Relaxed structures from a DFT study of the aqueous cleavage of the Ge-O bond of GeH3-OH by HCl; 3 further explicit waters, its parts already together

They can include metastable forms and fragments. Learned potentials proposed many of the starting structures.

The reactants' complex (1 Cl, 1 Ge, 11 H and 4 O atoms, singlet), relaxed in B3LYP-D4 in a continuum of water:
17
pbc="F F F"
Ge 0.043 1.045 -2.238
O -0.98 -0.047 -1.084
Cl 0.776 1.469 2.672
O -1.788 1.092 1.043
O 1.661 -1.377 1.79
O 0.217 -2.144 -0.337
H -0.906 2.213 -2.495
H 0.278 0.119 -3.43
H 1.303 1.404 -1.449
H -0.512 -0.927 -0.781
H -0.976 1.264 1.595
H -2.171 1.966 0.867
H -1.323 0.432 -0.232
H 2.607 -1.323 1.582
H 1.408 -0.46 2.069
H 0.756 -1.891 0.464
H -0.393 -2.837 -0.037

The products' complex (1 Cl, 1 Ge, 11 H and 4 O atoms, singlet), relaxed in B3LYP-D4 in a continuum of water:
17
pbc="F F F"
Ge -0.738 -2.113 0.946
O 0.362 -0.874 -0.992
Cl -1.782 -3.161 2.698
O 2.201 0.726 0.174
O -1.482 1.167 -1.158
O 0.219 2.596 0.477
H 0.581 -2.88 0.923
H -0.699 -0.682 1.475
H -1.732 -2.412 -0.174
H -0.454 2.166 -0.107
H 0.704 -1.428 -1.71
H 1.136 -0.358 -0.639
H 2.903 1.066 -0.401
H -2.278 0.869 -0.692
H -0.897 0.374 -1.193
H 0.383 3.465 0.079
H 1.571 1.481 0.292

An intermediate (1 Cl, 1 Ge, 11 H and 4 O atoms, singlet), relaxed in B3LYP-D4 in a continuum of water:
17
pbc="F F F"
Ge -1.453 -0.868 0.633
O -0.085 -0.553 2.482
Cl -2.852 -1.076 -1.281
O 1.729 1.105 1.43
O -0.751 1.075 -2.524
O 1.647 0.568 -1.25
H -2.396 -1.56 1.611
H -1.404 0.655 0.599
H -0.292 -1.665 0.049
H 0.328 -1.381 2.776
H 1.827 -0.375 -1.387
H 0.663 0.028 2.166
H 2.655 1 1.694
H -1.439 0.427 -2.269
H -0.669 0.979 -3.486
H 0.78 0.726 -1.699
H 1.712 0.916 0.456

An intermediate (1 Cl, 1 Ge, 11 H and 4 O atoms, singlet), relaxed in B3LYP-D4 in a continuum of water:
17
pbc="F F F"
Ge 1.167 0.62 -0.026
O 1.053 0.84 2.098
Cl -2.48 -1.237 0.035
O 1.221 0.363 -2.148
O -1.244 -0.264 2.717
O -0.986 -0.951 -2.676
H -0.112 1.439 -0.117
H 2.517 1.326 -0.052
H 1.113 -0.897 0.09
H 1.763 0.38 2.576
H -1.655 -0.555 1.861
H 1.224 1.199 -2.645
H 0.388 -0.135 -2.429
H -1.879 0.36 3.103
H 0.185 0.429 2.41
H -0.818 -1.854 -2.99
H -1.455 -1.064 -1.808
